Relaxed surfaces of ThPt3 (P63/mmc)

Miller indices refer to the conventional cell with roughly a = 5.9 Å, c = 14.7 Å. A slab's termination, or an adsorbate's site, needn't be the most stable one. Unless it was free, the lattice is the bulk crystal's, which may come from another functional.

A (0001) slab with O added as an adsorbate (1 O, 18 Pt and 6 Th atoms), relaxed in RPBE with the first 16 atoms held:
25
Lattice="6.001 0 0 -3.0005 5.197 0 0 0 28.1069" pbc="T T F"
Pt 1.466 0.846 6.646
Pt 4.535 0.846 6.646
Th 0 3.465 6.616
Pt 3 3.504 6.646
Th 0 0 9.035
Pt 3 0.066 9.105
Pt 1.557 2.566 9.105
Pt 4.444 2.566 9.105
Th 0 3.465 11.52
Pt 1.494 0.863 11.593
Pt 4.507 0.863 11.593
Pt 3 3.472 11.593
Pt 0 1.725 14.014
Pt -1.506 4.334 14.014
Pt 1.506 4.334 14.014
Th 3 1.732 14.087
Pt -1.448 2.594 16.466
Th -2.971 5.179 16.527
Pt 0.029 5.153 16.466
Pt 1.387 2.663 16.56
Pt -1.431 4.289 18.817
Pt 0.148 1.716 18.911
Pt 1.587 4.208 18.911
Th 3.081 1.684 19.164
O 4.69 0.756 20.266

A (0001) slab with CO added as an adsorbate (1 C, 1 O, 18 Pt and 6 Th atoms), relaxed in RPBE with the first 16 atoms held:
26
Lattice="6.001 0 0 -3.0005 5.197 0 0 0 28.1069" pbc="T T F"
Pt 1.466 0.846 6.646
Pt 4.535 0.846 6.646
Th 0 3.465 6.616
Pt 3 3.504 6.646
Th 0 0 9.035
Pt 3 0.066 9.105
Pt 1.557 2.566 9.105
Pt 4.444 2.566 9.105
Th 0 3.465 11.52
Pt 1.494 0.863 11.593
Pt 4.507 0.863 11.593
Pt 3 3.472 11.593
Pt 0 1.725 14.014
Pt -1.506 4.334 14.014
Pt 1.506 4.334 14.014
Th 3 1.732 14.087
Pt 1.456 2.624 16.504
Th -2.991 5.191 16.52
Pt -1.422 2.649 16.562
Pt -0.005 5.105 16.561
Pt 0.107 1.622 18.929
Pt 1.648 4.29 18.928
Th 3.055 1.7 18.975
Pt -1.268 4.194 19.153
C -1.255 4.189 21.037
O -1.307 4.211 22.198

A (0001) slab with CO added as an adsorbate (1 C, 1 O, 18 Pt and 6 Th atoms), relaxed in RPBE with the first 16 atoms held:
26
Lattice="6.001 0 0 -3.0005 5.197 0 0 0 28.1069" pbc="T T F"
Pt 1.466 0.846 6.646
Pt 4.535 0.846 6.646
Th 0 3.465 6.616
Pt 3 3.504 6.646
Th 0 0 9.035
Pt 3 0.066 9.105
Pt 1.557 2.566 9.105
Pt 4.444 2.566 9.105
Th 0 3.465 11.52
Pt 1.494 0.863 11.593
Pt 4.507 0.863 11.593
Pt 3 3.472 11.593
Pt 0 1.725 14.014
Pt -1.506 4.334 14.014
Pt 1.506 4.334 14.014
Th 3 1.732 14.087
Th 0 0.037 16.529
Pt -1.463 2.661 16.518
Pt 1.463 2.661 16.518
Pt 0 5.117 16.594
Pt 0 1.859 18.922
Th 3 1.726 19.004
Pt -1.525 4.374 19.09
Pt 1.525 4.374 19.09
C 3 4.489 20.534
O 3 4.604 21.72

A (0001) slab (18 Pt and 6 Th atoms), relaxed in RPBE with the first 16 atoms held:
24
Lattice="6.001 0 0 -3.0005 5.197 0 0 0 28.1069" pbc="T T F"
Pt 1.466 0.846 6.646
Pt 4.535 0.846 6.646
Th 0 3.465 6.616
Pt 3 3.504 6.646
Th 0 0 9.035
Pt 3 0.066 9.105
Pt 1.557 2.566 9.105
Pt 4.444 2.566 9.105
Th 0 3.465 11.52
Pt 1.494 0.863 11.593
Pt 4.507 0.863 11.593
Pt 3 3.472 11.593
Pt 0 1.725 14.014
Pt -1.506 4.334 14.014
Pt 1.506 4.334 14.014
Th 3 1.732 14.087
Pt -1.44 2.629 16.5
Pt 1.446 2.63 16.5
Pt 0.003 5.129 16.5
Th -2.998 5.195 16.563
Pt 0.005 1.688 18.949
Pt -1.531 4.349 18.947
Pt 1.541 4.349 18.949
Th 3.005 1.729 18.991
